Relaxed structures: F-43m BAs(110) on Fm-3m KCl(100)

6 cells of BAs(110) on 5 of KCl(100), with [1-10] along [01-3]; the film is strained by +3.2% and −2.7% in the plane and −0.4% along its normal. The learned potential PET-MAD placed the film on the substrate, for up to three pairs of terminations. DFT then relaxed up to 6 Å on each side of the interface, with the rest of the substrate held and the rest of the film rigid, and the same atoms of each slab alone.

The interface (84 As, 84 B, 30 Cl and 30 K atoms), relaxed in r2SCAN+rVV10:
228
Lattice="4.4126 8.8252 0 -8.8252 4.4126 0 0 0 56" pbc="T T F"
Cl -0.002 0.002 7.482
K -2.207 2.208 7.508
Cl -4.415 4.414 7.482
Cl -0.002 4.414 7.482
K -6.62 6.621 7.508
K -2.207 6.621 7.508
K 2.205 6.621 7.508
Cl -4.415 8.827 7.482
Cl -0.002 8.827 7.482
K -2.207 11.033 7.508
Cl -2.204 2.209 10.601
K -8.818 4.418 10.6
K -4.405 4.418 10.6
K 0.007 4.418 10.6
Cl -6.617 6.622 10.601
Cl -2.204 6.622 10.601
Cl 2.209 6.622 10.601
K -4.405 8.83 10.6
K 0.007 8.83 10.6
Cl -2.204 11.035 10.601
Cl 0 0 13.725
K -2.206 2.206 13.725
Cl -4.413 4.413 13.725
Cl 0 4.413 13.725
K -6.619 6.619 13.725
K -2.206 6.619 13.725
K 2.206 6.619 13.725
Cl -4.413 8.825 13.725
Cl 0 8.825 13.725
K -2.206 11.031 13.725
K 0 0 16.845
Cl -2.206 2.206 16.845
K -4.413 4.413 16.845
K 0 4.413 16.845
Cl -6.619 6.619 16.845
Cl -2.206 6.619 16.845
Cl 2.206 6.619 16.845
K -4.413 8.825 16.845
K 0 8.825 16.845
Cl -2.206 11.031 16.845
K -2.195 2.195 19.926
Cl -4.404 4.42 19.953
Cl -0.003 4.437 19.959
K -6.627 6.624 19.961
K -2.221 6.633 19.977
K 2.211 6.627 20.012
Cl -4.418 8.843 19.961
Cl 0.003 8.808 19.957
K -2.186 11.03 19.953
Cl -4.4 13.219 19.988
Cl -2.183 2.149 22.956
K -4.388 4.421 23.038
K -0.048 4.425 23.041
Cl -6.639 6.666 23.036
Cl -2.122 11.034 23.044
K -8.762 4.395 23.125
Cl -2.266 6.656 23.119
K 0.006 8.806 23.061
K -4.432 8.87 23.053
Cl 2.204 6.619 23.24
As -1.731 2.757 26.413
As -6.145 4.932 26.398
As -0.242 5.682 26.409
As -4.666 7.882 26.41
As 1.218 8.629 26.398
As -3.211 10.831 26.401
B -1.548 0.824 26.927
B -5.962 3.005 26.929
B -0.073 3.755 26.946
B -4.491 5.949 26.922
B 1.416 6.695 26.911
B -3.017 8.902 26.932
As -0.174 0.124 28.203
As -4.584 2.326 28.206
As 1.305 3.061 28.204
B -2.773 3.264 28.218
As -3.115 5.272 28.203
B -7.182 5.464 28.207
As 2.774 6.009 28.204
B -1.3 6.204 28.2
As -1.638 8.215 28.201
B -5.711 8.411 28.206
B 0.179 9.143 28.207
B -4.238 11.349 28.214
B -1.304 0.691 29.899
As -1.675 2.714 29.887
B -5.717 2.895 29.899
B 0.167 3.631 29.897
As -6.087 4.919 29.884
As -0.205 5.656 29.881
B -4.246 5.84 29.897
B 1.638 6.572 29.897
As -4.615 7.863 29.883
As 1.268 8.596 29.885
B -2.773 8.78 29.898
As -3.145 10.804 29.887
As -0.2 0.138 31.57
As -4.612 2.345 31.57
As 1.271 3.08 31.57
B -2.766 3.259 31.57
As -3.141 5.286 31.57
B -7.178 5.465 31.57
As 2.742 6.022 31.57
B -1.295 6.2 31.57
As -1.671 8.228 31.57
B -5.707 8.407 31.57
B 0.176 9.142 31.57
B -4.237 11.348 31.57
B -1.295 0.685 33.254
As -1.671 2.712 33.253
B -5.707 2.891 33.254
B 0.176 3.627 33.254
As -6.083 4.919 33.253
As -0.2 5.654 33.253
B -4.236 5.833 33.254
B 1.647 6.568 33.254
As -4.612 7.86 33.253
As 1.271 8.596 33.253
B -2.766 8.774 33.254
As -3.141 10.802 33.253
As -0.2 0.138 34.937
As -4.612 2.345 34.937
As 1.271 3.08 34.937
B -2.766 3.259 34.937
As -3.141 5.286 34.937
B -7.178 5.465 34.937
As 2.742 6.022 34.937
B -1.295 6.2 34.937
As -1.671 8.228 34.937
B -5.707 8.407 34.937
B 0.176 9.142 34.937
B -4.237 11.348 34.937
B -1.295 0.685 36.621
As -1.671 2.712 36.621
B -5.707 2.891 36.621
B 0.176 3.627 36.621
As -6.083 4.919 36.621
As -0.2 5.654 36.621
B -4.236 5.833 36.621
B 1.647 6.568 36.621
As -4.612 7.86 36.621
As 1.271 8.596 36.621
B -2.766 8.774 36.621
As -3.141 10.802 36.621
As -0.2 0.138 38.304
As -4.612 2.345 38.304
As 1.271 3.08 38.304
B -2.766 3.259 38.305
As -3.141 5.286 38.304
B -7.178 5.465 38.305
As 2.742 6.022 38.304
B -1.295 6.2 38.305
As -1.671 8.228 38.304
B -5.707 8.407 38.305
B 0.176 9.142 38.305
B -4.237 11.348 38.305
B -1.295 0.685 39.988
As -1.671 2.712 39.988
B -5.707 2.891 39.988
B 0.176 3.627 39.988
As -6.083 4.919 39.988
As -0.2 5.654 39.988
B -4.236 5.833 39.988
B 1.647 6.568 39.988
As -4.612 7.86 39.988
As 1.271 8.596 39.988
B -2.766 8.774 39.988
As -3.141 10.802 39.988
As -0.2 0.138 41.672
As -4.612 2.345 41.672
As 1.271 3.08 41.672
B -2.766 3.259 41.672
As -3.141 5.286 41.672
B -7.178 5.465 41.672
As 2.742 6.022 41.672
B -1.295 6.2 41.672
As -1.671 8.228 41.672
B -5.707 8.407 41.672
B 0.176 9.142 41.672
B -4.237 11.348 41.672
B -1.295 0.685 43.355
As -1.671 2.712 43.355
B -5.707 2.891 43.355
B 0.176 3.627 43.355
As -6.083 4.919 43.355
As -0.2 5.654 43.355
B -4.236 5.833 43.355
B 1.647 6.568 43.355
As -4.612 7.86 43.355
As 1.271 8.596 43.355
B -2.766 8.774 43.355
As -3.141 10.802 43.355
As -0.204 0.145 45.034
As -4.616 2.351 45.034
As 1.267 3.086 45.034
B -2.769 3.264 45.022
As -3.146 5.293 45.034
B -7.182 5.47 45.022
As 2.738 6.028 45.034
B -1.298 6.205 45.022
As -1.675 8.234 45.034
B -5.711 8.412 45.022
B 0.172 9.147 45.022
B -4.24 11.353 45.022
B -1.295 0.688 46.723
As -1.638 2.701 46.718
B -5.707 2.894 46.723
B 0.176 3.63 46.723
As -6.051 4.907 46.718
As -0.167 5.643 46.718
B -4.236 5.836 46.723
B 1.647 6.572 46.723
As -4.58 7.849 46.718
As 1.304 8.584 46.718
B -2.765 8.778 46.723
As -3.109 10.79 46.718
B -3.008 3.381 47.99
B -7.42 5.588 47.99
B -1.537 6.323 47.99
B -5.949 8.529 47.99
B -0.066 9.265 47.99
B -4.478 11.471 47.99
As -0.25 0.166 48.522
As -4.662 2.372 48.522
As 1.221 3.108 48.522
As -3.192 5.314 48.522
As 2.692 6.05 48.522
As -1.721 8.256 48.522

The strained slab of F-43m BAs(110) alone (84 As and 84 B atoms), relaxed in r2SCAN+rVV10:
168
Lattice="4.4126 8.8252 0 -8.8252 4.4126 0 0 0 35.84" pbc="T T F"
As -1.728 2.739 6.858
As -6.14 4.945 6.858
As -0.257 5.681 6.858
As -4.669 7.887 6.858
As 1.214 8.623 6.858
As -3.199 10.829 6.858
B -1.548 0.811 7.391
B -5.96 3.017 7.391
B -0.077 3.752 7.391
B -4.489 5.959 7.391
B 1.394 6.694 7.391
B -3.019 8.901 7.391
As -0.171 0.122 8.663
As -4.584 2.328 8.663
As 1.3 3.064 8.663
B -2.77 3.26 8.663
As -3.113 5.27 8.663
B -7.182 5.466 8.663
As 2.771 6.005 8.663
B -1.299 6.201 8.663
As -1.642 8.211 8.663
B -5.711 8.408 8.663
B 0.172 9.143 8.663
B -4.24 11.349 8.663
As -1.676 2.713 10.341
As -6.088 4.919 10.341
As -0.205 5.654 10.341
As -4.618 7.861 10.341
As 1.266 8.596 10.341
As -3.147 10.802 10.341
B -1.306 0.689 10.356
B -5.719 2.895 10.356
B 0.165 3.631 10.356
B -4.248 5.837 10.356
B 1.636 6.573 10.356
B -2.777 8.779 10.356
As -0.203 0.137 12.027
As -4.615 2.343 12.027
As 1.268 3.079 12.027
B -2.768 3.257 12.028
As -3.144 5.285 12.027
B -7.181 5.464 12.028
As 2.739 6.02 12.027
B -1.298 6.199 12.028
As -1.673 8.227 12.027
B -5.71 8.405 12.028
B 0.173 9.141 12.028
B -4.239 11.347 12.028
B -1.298 0.683 13.711
As -1.673 2.711 13.711
B -5.71 2.89 13.711
B 0.173 3.625 13.711
As -6.086 4.917 13.711
As -0.203 5.653 13.711
B -4.239 5.832 13.711
B 1.644 6.567 13.711
As -4.615 7.859 13.711
As 1.268 8.594 13.711
B -2.768 8.773 13.711
As -3.144 10.801 13.711
As -0.203 0.137 15.395
As -4.615 2.343 15.395
As 1.268 3.079 15.395
B -2.768 3.257 15.395
As -3.144 5.285 15.395
B -7.181 5.464 15.395
As 2.739 6.02 15.395
B -1.298 6.199 15.395
As -1.673 8.227 15.395
B -5.71 8.405 15.395
B 0.173 9.141 15.395
B -4.239 11.347 15.395
B -1.298 0.683 17.079
As -1.673 2.711 17.078
B -5.71 2.89 17.079
B 0.173 3.625 17.079
As -6.086 4.917 17.078
As -0.203 5.653 17.078
B -4.239 5.832 17.079
B 1.644 6.567 17.079
As -4.615 7.859 17.078
As 1.268 8.594 17.078
B -2.768 8.773 17.079
As -3.144 10.801 17.078
As -0.203 0.137 18.762
As -4.615 2.343 18.762
As 1.268 3.079 18.762
B -2.768 3.257 18.762
As -3.144 5.285 18.762
B -7.181 5.464 18.762
As 2.739 6.02 18.762
B -1.298 6.199 18.762
As -1.673 8.227 18.762
B -5.71 8.405 18.762
B 0.173 9.141 18.762
B -4.239 11.347 18.762
B -1.298 0.683 20.446
As -1.673 2.711 20.446
B -5.71 2.89 20.446
B 0.173 3.625 20.446
As -6.086 4.917 20.446
As -0.203 5.653 20.446
B -4.239 5.832 20.446
B 1.644 6.567 20.446
As -4.615 7.859 20.446
As 1.268 8.594 20.446
B -2.768 8.773 20.446
As -3.144 10.801 20.446
As -0.203 0.137 22.129
As -4.615 2.343 22.129
As 1.268 3.079 22.129
B -2.768 3.257 22.13
As -3.144 5.285 22.129
B -7.181 5.464 22.13
As 2.739 6.02 22.129
B -1.298 6.199 22.13
As -1.673 8.227 22.129
B -5.71 8.405 22.13
B 0.173 9.141 22.13
B -4.239 11.347 22.13
B -1.298 0.683 23.813
As -1.673 2.711 23.813
B -5.71 2.89 23.813
B 0.173 3.625 23.813
As -6.086 4.917 23.813
As -0.203 5.653 23.813
B -4.239 5.832 23.813
B 1.644 6.567 23.813
As -4.615 7.859 23.813
As 1.268 8.594 23.813
B -2.768 8.773 23.813
As -3.144 10.801 23.813
As -0.207 0.143 25.491
As -4.619 2.35 25.491
As 1.264 3.085 25.491
B -2.772 3.262 25.48
As -3.148 5.291 25.491
B -7.185 5.469 25.48
As 2.735 6.027 25.491
B -1.301 6.204 25.48
As -1.677 8.233 25.491
B -5.714 8.41 25.48
B 0.17 9.146 25.48
B -4.243 11.352 25.48
B -1.297 0.687 27.18
As -1.641 2.7 27.176
B -5.71 2.893 27.18
B 0.173 3.629 27.18
As -6.054 4.906 27.176
As -0.17 5.641 27.176
B -4.239 5.835 27.18
B 1.644 6.57 27.18
As -4.583 7.848 27.176
As 1.301 8.583 27.176
B -2.768 8.777 27.18
As -3.112 10.789 27.176
B -3.01 3.38 28.448
B -7.423 5.586 28.448
B -1.54 6.322 28.448
B -5.952 8.528 28.448
B -0.069 9.263 28.448
B -4.481 11.47 28.448
As -0.253 0.165 28.979
As -4.665 2.371 28.979
As 1.218 3.107 28.979
As -3.195 5.313 28.979
As 2.689 6.048 28.979
As -1.724 8.255 28.979
